Relaxed structures from a DFT study of these cases:
- Al on Ga's site with added H near the interface of amorphous HfO2 on amorphous InGa3Zn2O8
- Al on Ga's site near the interface of amorphous HfO2 on amorphous InGa3Zn2O8

They can include metastable forms and reference structures, such as a clean host or a free molecule. Learned potentials proposed many of the starting structures, and made any amorphous part.

A periodic cell (AlGa29HHf40In10O160Zn20, charge -1), relaxed in r2SCAN:
261
Lattice="11 0 0 0 11 0 0 0 25.96" pbc="T T T"
O 6.303 8.384 0.015
Ga 0.886 4.841 0.188
O 0.648 1.329 0.375
Ga 1.827 9.352 0.558
O 4.529 5.741 0.741
O 4.291 10.988 0.659
O 0.543 8.054 0.823
O 10.293 5.832 0.944
O 3.465 8.458 0.913
Zn 4.782 1.886 0.991
In 9.746 2.442 1.095
O 7.712 9.959 1.328
Zn 7.301 0.858 1.718
O 1.849 5.509 1.674
O 7.192 5.87 1.713
Zn 7.093 7.974 1.797
In 9.799 9.813 1.833
O 1.054 10.368 1.939
Ga 1.414 1.299 2.131
O 6.235 2.625 2.14
Zn 5.724 4.575 2.085
Ga 4.514 9.782 2.096
O 3.171 2.03 2.182
Ga 0.523 6.771 2.268
O 9.046 7.778 2.349
O 0.595 3.037 2.38
O 9.354 0.865 2.474
O 8.899 3.731 2.549
Ga 8.903 5.619 2.544
In 3.483 6.77 2.474
Zn 2.646 3.846 2.696
O 5.243 8.088 2.864
O 5.783 0.068 2.977
O 1.722 7.863 3.149
O 4.254 4.905 3.376
O 3.357 10.175 3.481
Zn 7.567 2.874 3.639
O 10.603 5.798 3.558
Zn 4.064 1.02 3.724
Ga 1.514 9.672 3.732
Ga 0.172 4.068 3.891
O 10.313 9.653 3.979
O 1.189 0.774 4.065
O 8.187 6.053 4.305
In 10.107 0.802 4.522
O 1.909 4.276 4.548
In 9.075 7.959 4.506
Ga 6.767 10.676 4.465
Ga 5.47 7.904 4.718
O 7.121 8.909 4.68
O 8.043 0.997 4.935
O 3.469 6.9 4.873
O 10.22 2.98 5.027
O 6.599 3.57 5.098
Ga 3.475 5.051 5.164
O 3.693 1.999 5.276
Ga 7.217 5.195 5.57
O 1.611 9.325 5.579
O 5.912 6.461 5.722
O 5.878 0.283 5.949
In 1.909 1.28 6.035
Ga 2.759 8.041 6.114
Zn 5.072 2.914 6.211
O 4.575 8.709 6.313
O 9.736 7.932 6.47
O 10.857 0.363 6.58
Zn 0.039 9.334 6.723
Ga 7.498 1.121 6.779
Ga 10.416 3.426 6.803
O 4.105 4.569 6.831
Ga 4.743 10.403 7.074
O 10.51 5.192 7.239
O 1.074 2.756 7.26
O 7.932 5.183 7.29
O 3.031 0.011 7.374
Zn 5.615 7.224 7.427
O 6.343 2.325 7.586
O 9.115 2.328 7.619
Ga 9.089 6.638 7.625
O 2.002 7.497 7.695
O 8.367 10.775 7.77
Zn 0.889 5.93 8.233
O 7.387 7.655 8.203
Ga 9.988 0.62 8.283
O 5.822 10.415 8.532
In 7.681 3.61 8.734
O 0.384 9.846 8.683
Ga 4.192 4.705 8.79
Ga 7.433 9.434 8.817
O 4.502 6.691 8.906
Ga 2.209 10.399 8.925
Zn 1.704 2.715 8.997
O 3.741 2.912 9.065
Zn 5.539 1.467 9.157
O 10.178 6.92 9.211
O 5.999 4.664 9.55
O 2.294 5.543 9.549
Ga 2.782 7.445 9.454
O 3.455 9.203 9.58
O 1.893 0.886 9.896
Ga 10.665 8.718 10.038
O 10.019 0.999 10.122
O 7.197 2.028 10.139
O 8.884 9.393 10.082
In 6.321 6.666 10.18
O 8.827 4.164 10.491
O 6.39 8.842 10.46
O 4.728 0.683 10.651
Ga 9.539 5.87 10.688
O 1.305 7.912 10.663
Ga 4.836 9.876 10.744
O 1.189 3.226 10.765
Ga 8.379 0.888 10.992
In 3.347 2.148 11.092
O 8.155 6.904 11.164
Zn 0.796 0.232 11.364
Ga 1.854 4.938 11.381
O 3.589 4.217 11.508
Zn 7.318 3.425 11.694
O 10.96 5.331 11.673
Ga 7.934 8.839 11.67
O 5.21 6.677 11.937
O 10.831 9.465 11.898
In 10.408 3.046 12.021
H 2.112 10.28 12.009
O 7.619 10.704 12.186
O 8.5 2.029 12.513
Ga 4.83 5.031 12.519
Al 1.062 8.076 12.51
O 4.617 9.473 12.497
O 2.035 6.426 12.756
O 0.235 1.261 12.947
O 3.268 1.427 13.007
O 6.099 3.833 13.059
Zn 5.72 8.094 13.236
O 1.314 3.8 13.323
Zn 3.184 10.387 13.319
O 10.62 7.409 13.416
O 7.63 8.279 13.379
Zn 10.292 10.437 13.463
O 9.659 4.181 13.74
Hf 0.191 5.513 13.839
O 2.022 8.593 14.044
Hf 7.392 0.829 14.056
Hf 1.846 2.113 14.141
O 4.2 5.238 14.277
Zn 9.013 7.59 14.519
Hf 3.115 6.922 14.63
O 8.82 10.702 14.733
O 5.727 1.858 14.916
O 4.903 7.843 14.974
Hf 5.293 3.799 15.17
O 0.229 10.468 15.152
O 6.148 10.454 15.225
O 8.53 2.14 15.311
O 1.61 5.693 15.306
O 3.01 10.855 15.291
O 3.192 2.913 15.542
O 7.029 4.915 15.598
O 10 5.915 15.588
Hf 8.88 4.151 15.673
O 0.708 1.891 15.841
Hf 9.96 0.834 16.088
Hf 1.576 9.428 16.084
Hf 4.702 0.551 16.217
O 8.013 7.854 16.152
Hf 6.177 8.713 16.354
O 2.662 7.63 16.575
O 10.949 8.073 16.778
O 10.967 4.023 16.96
Hf 0.614 6.154 17.012
Hf 1.877 2.971 17.193
O 5.298 3.962 17.176
O 4.705 9.743 17.42
O 5.471 7.178 17.612
O 9.909 10.39 17.552
O 6.009 1.132 17.694
O 8.429 4.283 17.663
Hf 6.779 5.546 17.822
Hf 9.085 8.472 17.792
O 3.497 1.754 17.868
O 9.565 1.84 17.872
O 2.111 10.095 17.862
O 2.147 4.839 17.996
O 7.322 9.564 18.019
Hf 3.647 8.071 18.376
O 1.05 1.765 18.673
O 8.191 6.795 18.701
Hf 5.267 2.76 18.835
Hf 10.064 3.643 18.821
O 10.742 5.75 18.866
O 1.673 7.545 19.037
Hf 10.164 0.459 19.242
Hf 2.693 0.448 19.32
Hf 6.556 10.992 19.331
O 6.108 4.693 19.488
O 3.835 6.404 19.635
O 10.099 8.383 19.587
O 6.972 2.076 19.829
Hf 1.788 5.635 19.894
O 4.674 0.913 20.011
O 3.464 9.416 20.003
O 8.855 4.492 20.214
O 0.819 10.717 20.186
O 8.459 10.807 20.161
O 0.734 3.921 20.306
O 4.163 3.41 20.434
Hf 9.44 6.452 20.421
O 9.869 2.092 20.473
Hf 0.895 8.724 20.54
O 6.215 9.77 20.992
O 2.377 1.567 21.148
Hf 4.741 5.301 21.158
Hf 7.644 3.27 21.296
O 0.39 6.746 21.288
O 8.08 7.666 21.343
Hf 0.585 2.325 21.502
O 2.669 5.576 21.732
Hf 4.413 9.032 21.838
Hf 8.163 9.607 21.845
Hf 4.215 1.99 22.009
O 6.632 4.886 22.009
O 5.315 7.167 21.994
O 10.304 9.443 21.973
O 2.32 8.417 22.084
O 9.119 5.651 22.447
O 6.233 2.129 22.507
O 4.234 10.941 22.521
O 4.242 3.959 22.903
Hf 7.249 6.652 22.945
O 8.702 2.801 22.963
O 0.481 3.475 23.125
Hf 1.661 6.75 23.06
O 0.445 0.933 23.227
O 7.237 8.689 23.514
O 8.707 10.752 23.515
Hf 10.709 10.152 23.772
Hf 9.661 4.374 23.884
O 3.182 1.696 24.025
O 0.378 8.197 23.975
O 4.29 8.902 24.01
Hf 7.113 2.191 24.404
O 3.125 6.349 24.4
O 0.336 5.78 24.502
O 5.813 5.957 24.476
Hf 3.939 10.84 24.552
O 6.084 0.293 24.684
Hf 1.28 2.174 24.656
O 8.515 6.54 24.718
Hf 4.158 4.474 24.782
O 1.925 10.281 24.95
O 8.04 3.914 25.083
Hf 7.518 9.953 25.159
O 5.433 2.993 25.401
Hf 10.221 7.344 25.389
Hf 4.651 7.448 25.365
O 10.69 3.49 25.53
O 2.348 3.816 25.471
O 9.628 9.401 25.521
Zn 7.226 5.482 25.817
O 8.218 1.267 25.888

A periodic cell (AlGa29HHf40In10O160Zn20, charge -1), relaxed in r2SCAN:
261
Lattice="11 0 0 0 11 0 0 0 25.96" pbc="T T T"
O 6.282 8.374 0.016
Ga 0.864 4.84 0.177
O 0.633 1.32 0.375
Ga 1.811 9.341 0.544
O 4.518 5.731 0.724
O 4.275 10.972 0.662
O 0.527 8.041 0.815
O 10.267 5.821 0.943
O 3.448 8.44 0.903
Zn 4.768 1.873 0.98
In 9.745 2.414 1.087
O 7.685 9.951 1.33
Zn 7.277 0.841 1.716
O 1.83 5.485 1.667
O 7.174 5.844 1.708
Zn 7.069 7.952 1.795
In 9.782 9.794 1.824
O 1.042 10.342 1.934
Ga 1.404 1.265 2.132
O 6.221 2.595 2.133
Zn 5.716 4.548 2.083
Ga 4.497 9.751 2.09
O 3.158 2.006 2.176
Ga 0.51 6.75 2.26
O 9.023 7.762 2.321
O 0.593 3.005 2.39
O 9.343 0.838 2.468
O 8.892 3.701 2.527
Ga 8.895 5.584 2.518
In 3.47 6.744 2.451
Zn 2.623 3.821 2.69
O 5.218 8.054 2.867
O 5.761 0.036 2.986
O 1.721 7.822 3.144
O 4.237 4.891 3.361
O 10.594 5.772 3.549
O 3.339 10.129 3.478
Zn 7.579 2.834 3.619
Zn 4.041 0.977 3.701
Ga 1.504 9.62 3.74
Ga 0.171 4.047 3.895
O 10.319 9.602 3.967
O 1.182 0.714 4.062
O 8.179 6.014 4.278
In 10.093 0.766 4.501
In 9.056 7.918 4.479
Ga 6.745 10.633 4.47
O 1.908 4.244 4.56
Ga 5.443 7.871 4.724
O 7.104 8.865 4.663
O 8.028 0.944 4.935
O 3.449 6.869 4.934
O 10.223 2.932 5.008
O 6.599 3.533 5.058
Ga 3.486 5.016 5.156
O 3.684 1.901 5.282
Ga 7.211 5.154 5.542
O 1.617 9.255 5.603
O 5.911 6.421 5.703
O 5.886 0.209 5.988
In 1.906 1.161 6.033
Zn 5.104 2.803 6.156
Ga 2.782 8.008 6.208
O 9.722 7.88 6.441
O 4.596 8.671 6.354
O 10.8 0.281 6.529
Zn -0.001 9.293 6.677
Ga 7.497 1.063 6.786
Ga 10.448 3.355 6.784
O 4.16 4.45 6.776
O 10.513 5.138 7.145
Ga 4.756 10.359 7.134
O 1.029 2.56 7.298
O 7.913 5.163 7.273
Zn 5.646 7.158 7.424
O 3.025 10.931 7.4
O 6.361 2.286 7.566
O 9.116 2.273 7.581
Ga 9.106 6.582 7.597
O 2.073 7.479 7.837
O 8.347 10.711 7.798
Zn 0.96 5.898 8.04
Ga 9.976 0.581 8.238
O 7.392 7.63 8.236
O 0.362 9.837 8.647
O 5.795 10.409 8.627
In 7.716 3.571 8.686
Ga 4.211 4.58 8.7
O 4.529 6.558 8.859
Ga 7.441 9.402 8.875
Ga 2.195 10.295 8.933
Zn 1.835 2.761 8.966
O 3.875 2.745 9.124
O 2.232 4.88 9.089
O 10.209 6.867 9.146
Zn 5.502 1.485 9.211
O 6.04 4.579 9.588
Ga 2.879 7.386 9.637
O 3.483 9.165 9.625
O 1.963 0.732 9.992
Ga 10.689 8.671 9.984
O 9.935 0.979 10.07
O 7.211 2.023 10.092
O 8.955 9.319 10.149
In 6.35 6.606 10.171
O 8.905 4.158 10.461
O 6.435 8.827 10.506
Ga 9.617 5.872 10.663
O 1.213 7.922 10.696
Ga 4.869 9.874 10.748
O 1.137 3.05 10.779
H 2.966 6.356 10.85
O 4.885 0.691 10.865
Ga 8.337 0.926 11.043
Ga 1.862 4.812 11.006
Zn 0.521 0.439 11.201
In 3.307 1.978 11.19
O 8.197 6.853 11.166
Zn 7.215 3.482 11.546
O 3.482 4.067 11.6
O 0.123 5.347 11.589
Ga 7.972 8.783 11.709
O 5.226 6.674 11.909
In 10.312 3.161 12.027
O 0.119 9.665 12.011
O 7.736 10.673 12.246
O 4.479 9.324 12.439
O 8.334 2.119 12.521
Ga 4.662 5.088 12.486
Al 1.053 8.132 12.568
O 2.829 0.974 12.949
O 10.966 1.327 12.868
O 6.132 4.072 12.941
O 2.053 6.571 12.966
Zn 5.714 8.049 13.233
O 10.573 7.419 13.338
O 1.269 3.719 13.415
O 7.613 8.243 13.404
Zn 10.314 10.466 13.522
O 9.688 4.31 13.724
Zn 3.428 10.242 13.654
Hf 0.342 5.554 13.82
Hf 7.414 0.858 14.093
Hf 1.56 1.947 14.134
O 2.005 8.751 14.115
O 4.261 5.317 14.336
Zn 8.959 7.464 14.531
O 5.738 2.064 14.724
Hf 3.131 7.009 14.704
O 8.884 10.722 14.804
Hf 5.684 4.067 15.008
O 4.895 8.013 14.99
O 0.488 10.862 15.105
O 8.492 2.208 15.324
O 6.103 10.657 15.28
O 1.68 5.693 15.392
O 3.054 2.508 15.515
O 7.29 5.112 15.528
O 10.101 6.007 15.575
O 3.274 10.651 15.555
Hf 9.111 4.181 15.728
O 0.42 2.221 15.813
Hf 9.924 0.914 16.141
Hf 4.598 1.037 16.115
O 7.941 7.911 16.163
Hf 1.535 9.523 16.157
Hf 6.158 8.902 16.42
O 2.658 7.727 16.623
O 10.963 8.161 16.709
O 5.404 3.98 17.013
O 10.943 4.173 17.04
Hf 0.672 6.256 17.062
Hf 1.827 3.043 17.157
O 5.455 7.225 17.549
O 10.104 10.434 17.535
O 5.941 1.242 17.626
O 8.431 4.335 17.659
Hf 9.12 8.538 17.744
Hf 6.829 5.675 17.775
O 3.486 1.92 17.909
O 9.481 1.872 17.92
O 4.938 9.747 17.946
O 7.483 9.746 17.908
O 2.148 10.136 17.919
O 2.17 4.875 18.03
Hf 3.661 8.134 18.431
O 1.029 1.843 18.589
O 8.217 6.889 18.682
Hf 5.274 2.887 18.789
Hf 10.029 3.693 18.865
O 10.736 5.814 18.895
O 1.634 7.564 19.004
Hf 6.384 10.964 19.221
Hf 2.652 0.545 19.323
Hf 10.04 0.456 19.285
O 6.035 4.833 19.389
O 10.114 8.477 19.557
O 3.818 6.513 19.688
O 6.905 2.138 19.799
Hf 1.76 5.668 19.917
O 4.615 0.956 20.005
O 3.237 9.456 20.112
O 8.333 10.84 20.149
O 8.81 4.561 20.219
O 0.752 10.833 20.2
O 0.69 3.954 20.327
O 4.184 3.464 20.425
Hf 9.447 6.525 20.427
O 9.813 2.134 20.486
Hf 0.95 8.809 20.522
O 6.125 9.756 20.944
O 2.351 1.648 21.149
Hf 4.735 5.345 21.154
Hf 7.645 3.255 21.287
O 0.389 6.822 21.275
O 8.045 7.7 21.325
Hf 0.541 2.339 21.52
O 2.645 5.6 21.742
Hf 8.082 9.64 21.82
Hf 4.354 9.054 21.86
O 10.248 9.496 21.941
Hf 4.213 2.021 21.985
O 6.634 4.901 21.958
O 5.292 7.188 22.023
O 2.268 8.453 22.162
O 9.127 5.697 22.45
O 6.233 2.141 22.503
O 4.213 10.97 22.521
O 4.238 3.977 22.893
Hf 7.231 6.667 22.933
O 8.703 2.811 22.963
O 0.466 3.493 23.133
Hf 1.62 6.768 23.069
O 0.412 0.943 23.226
O 7.203 8.698 23.508
O 8.649 10.771 23.507
Hf 10.646 10.163 23.747
Hf 9.637 4.396 23.887
O 3.163 1.717 24.027
O 0.299 8.205 23.961
O 4.276 8.925 24.015
Hf 7.105 2.19 24.403
O 3.095 6.358 24.401
O 0.306 5.793 24.513
O 5.791 5.954 24.456
Hf 3.914 10.863 24.554
O 6.059 0.305 24.692
Hf 1.261 2.175 24.656
O 8.48 6.539 24.719
Hf 4.136 4.472 24.776
O 1.914 10.282 24.946
O 8.014 3.92 25.072
Hf 7.483 9.952 25.161
Hf 4.629 7.448 25.344
O 5.415 2.994 25.398
Hf 10.178 7.355 25.395
O 10.667 3.488 25.525
O 2.324 3.819 25.465
O 9.588 9.409 25.517
Zn 7.183 5.479 25.809
O 8.205 1.264 25.888

A periodic cell (AlGa29HHf40In10O160Zn20, charge +1), relaxed in r2SCAN:
261
Lattice="11 0 0 0 11 0 0 0 25.96" pbc="T T T"
O 6.284 8.382 0.004
Ga 0.862 4.839 0.195
O 0.622 1.322 0.376
Ga 1.807 9.354 0.555
O 4.512 5.731 0.732
O 4.284 10.977 0.663
O 0.503 8.073 0.839
O 3.442 8.447 0.912
Zn 4.767 1.879 0.977
O 10.271 5.833 0.953
In 9.731 2.426 1.088
O 7.695 9.951 1.321
Zn 7.281 0.84 1.72
O 1.825 5.504 1.683
O 7.173 5.851 1.707
Zn 7.071 7.961 1.782
In 9.785 9.797 1.826
O 1.044 10.364 1.949
Ga 1.4 1.286 2.123
O 6.213 2.609 2.142
Zn 5.699 4.563 2.067
Ga 4.494 9.762 2.096
O 3.154 2.017 2.17
Ga 0.504 6.773 2.275
O 9.017 7.771 2.345
O 0.588 3.026 2.379
O 9.335 0.848 2.472
Ga 8.89 5.608 2.524
In 3.465 6.752 2.457
O 8.903 3.719 2.554
Zn 2.619 3.828 2.696
O 5.224 8.065 2.863
O 5.772 0.045 2.989
O 1.711 7.85 3.164
O 4.231 4.877 3.375
O 3.348 10.163 3.492
Zn 7.544 2.877 3.613
O 10.584 5.795 3.566
Zn 4.068 1.014 3.688
Ga 1.51 9.659 3.737
Ga 0.145 4.06 3.877
O 10.298 9.628 3.996
O 1.167 0.754 4.071
O 8.164 6.034 4.293
In 10.075 0.779 4.503
In 9.044 7.937 4.495
Ga 6.737 10.633 4.479
O 1.88 4.238 4.577
Ga 5.44 7.858 4.715
O 7.085 8.868 4.711
O 3.47 6.869 4.867
O 8.014 0.946 4.954
O 10.222 2.947 5.022
O 6.626 3.534 5.121
O 3.702 2.008 5.235
Ga 3.455 5.017 5.159
Ga 7.209 5.179 5.561
O 1.609 9.307 5.6
O 5.886 6.421 5.738
O 5.859 0.223 5.994
In 1.91 1.313 5.979
Ga 2.734 7.993 6.097
Zn 5.073 2.902 6.174
O 4.546 8.671 6.346
O 9.703 7.896 6.471
O 10.805 0.327 6.573
Zn 10.985 9.317 6.655
Ga 7.439 1.102 6.769
Ga 10.407 3.379 6.788
O 4.067 4.523 6.854
Ga 4.706 10.365 7.099
O 1.045 2.684 7.299
O 10.494 5.13 7.272
O 7.913 5.178 7.295
O 3.022 0.073 7.362
Zn 5.618 7.22 7.427
O 6.297 2.309 7.592
O 9.067 2.299 7.58
Ga 9.113 6.593 7.626
O 2.005 7.365 7.667
O 8.285 10.745 7.806
Ga 9.907 0.613 8.211
Zn 0.929 5.806 8.214
O 7.383 7.615 8.253
O 5.749 10.338 8.622
In 7.676 3.596 8.688
O 0.37 9.777 8.654
Ga 4.182 4.654 8.782
Ga 2.15 10.353 8.822
O 4.527 6.659 8.935
Ga 7.47 9.384 8.854
Zn 1.748 2.63 9.005
Zn 5.426 1.599 9.203
O 3.75 2.85 9.15
O 10.202 6.871 9.226
Ga 2.794 7.38 9.397
O 3.423 9.165 9.418
O 5.984 4.618 9.604
O 2.348 5.434 9.556
O 1.918 0.75 9.953
O 9.896 0.979 10.049
Ga 10.744 8.638 10.02
O 7.153 2.047 10.11
O 8.969 9.297 10.139
In 6.329 6.633 10.182
Ga 4.877 9.905 10.425
O 8.864 4.137 10.45
O 6.43 8.818 10.504
O 1.372 7.811 10.646
Ga 9.548 5.848 10.69
O 4.808 0.687 10.773
O 1.164 3.117 10.764
Ga 8.288 0.92 11.017
Zn 0.473 0.365 11.129
In 3.266 1.982 11.205
O 8.129 6.828 11.208
Ga 1.846 4.811 11.369
Zn 7.241 3.468 11.575
O 3.552 4.044 11.634
O 10.986 5.289 11.677
Ga 7.97 8.81 11.684
O 0.148 9.531 11.894
In 10.295 3.105 12.014
O 5.156 6.728 11.994
H 4.331 8.292 12.104
O 4.269 9.267 12.119
O 7.668 10.666 12.213
O 8.364 2.083 12.508
Ga 4.711 5.048 12.53
Al 1.154 7.999 12.486
O 0.019 1.258 12.799
O 2.123 6.344 12.777
O 2.874 0.906 12.943
O 6.239 4.155 12.974
O 1.325 3.687 13.336
O 10.71 7.383 13.379
O 7.828 8.25 13.412
Zn 6.127 7.553 13.489
Zn 10.419 10.383 13.473
Zn 3.445 10.151 13.599
O 9.73 4.175 13.796
Hf 0.29 5.476 13.855
O 2.121 8.601 13.963
Hf 7.441 0.798 14.095
Hf 1.587 1.896 14.108
O 4.301 5.246 14.372
Zn 9.147 7.52 14.632
O 5.747 2.013 14.705
Hf 3.175 6.933 14.69
O 8.968 10.681 14.727
O 4.962 7.943 14.906
O 0.585 10.814 15.04
Hf 5.728 3.998 15.058
O 8.485 2.134 15.34
O 6.151 10.601 15.257
O 1.687 5.676 15.355
O 3.058 2.415 15.494
O 3.349 10.521 15.496
O 7.319 5.065 15.561
O 10.099 5.946 15.59
O 0.424 2.198 15.755
Hf 9.129 4.093 15.79
Hf 9.966 0.859 16.111
Hf 4.613 0.967 16.111
O 7.974 7.908 16.147
Hf 1.587 9.469 16.16
Hf 6.186 8.884 16.457
O 2.734 7.703 16.568
O 10.995 8.109 16.664
O 5.405 3.945 17.03
O 10.961 4.126 17.04
Hf 1.842 2.993 17.149
Hf 0.692 6.199 17.079
O 5.482 7.187 17.524
O 10.139 10.387 17.497
O 5.953 1.201 17.607
O 8.439 4.279 17.697
Hf 6.852 5.627 17.809
Hf 9.146 8.504 17.752
O 9.522 1.836 17.881
O 3.503 1.874 17.889
O 4.944 9.717 17.922
O 7.498 9.704 17.908
O 2.153 10.131 17.875
O 2.188 4.837 18
Hf 3.692 8.077 18.436
O 1.048 1.799 18.556
O 8.236 6.855 18.675
Hf 5.279 2.84 18.804
Hf 10.059 3.651 18.892
O 10.749 5.773 18.891
O 1.66 7.519 18.957
Hf 6.415 10.953 19.237
Hf 10.075 0.424 19.259
Hf 2.677 0.514 19.327
O 6.074 4.773 19.415
O 10.145 8.441 19.541
O 3.843 6.461 19.67
O 6.923 2.093 19.791
Hf 1.784 5.628 19.92
O 4.632 0.934 19.992
O 3.252 9.42 20.081
O 8.367 10.808 20.123
O 8.849 4.527 20.246
O 0.781 10.787 20.168
O 0.726 3.913 20.312
O 4.189 3.442 20.429
Hf 9.464 6.499 20.445
O 9.86 2.09 20.459
Hf 0.976 8.774 20.514
O 6.142 9.751 20.936
O 2.359 1.619 21.13
Hf 4.745 5.321 21.183
Hf 7.623 3.252 21.287
O 0.416 6.791 21.256
O 8.059 7.687 21.312
Hf 0.554 2.308 21.538
O 2.661 5.589 21.741
Hf 8.108 9.628 21.814
Hf 4.368 9.044 21.866
O 10.276 9.474 21.93
Hf 4.209 2.012 22.006
O 6.644 4.897 21.976
O 5.298 7.18 22.012
O 2.285 8.433 22.146
O 6.228 2.136 22.496
O 9.146 5.712 22.458
O 4.216 10.962 22.517
O 8.706 2.813 22.939
O 4.244 3.972 22.9
Hf 7.241 6.673 22.942
O 0.477 3.487 23.131
Hf 1.63 6.755 23.079
O 0.429 0.937 23.226
O 7.206 8.7 23.491
O 8.671 10.762 23.491
Hf 10.665 10.151 23.743
Hf 9.649 4.387 23.88
O 3.168 1.715 24.02
O 0.327 8.198 23.965
O 4.278 8.919 24.011
Hf 7.104 2.192 24.403
O 3.102 6.354 24.402
O 0.314 5.787 24.518
O 5.794 5.958 24.462
Hf 3.921 10.857 24.556
O 6.066 0.304 24.682
Hf 1.266 2.177 24.667
O 8.483 6.556 24.725
Hf 4.139 4.474 24.788
O 1.918 10.289 24.953
O 8.022 3.922 25.06
Hf 7.494 9.953 25.151
O 5.421 2.995 25.4
Hf 10.189 7.353 25.395
Hf 4.632 7.451 25.354
O 10.668 3.491 25.527
O 2.327 3.817 25.479
O 9.596 9.408 25.503
Zn 7.198 5.479 25.808
O 8.201 1.272 25.888
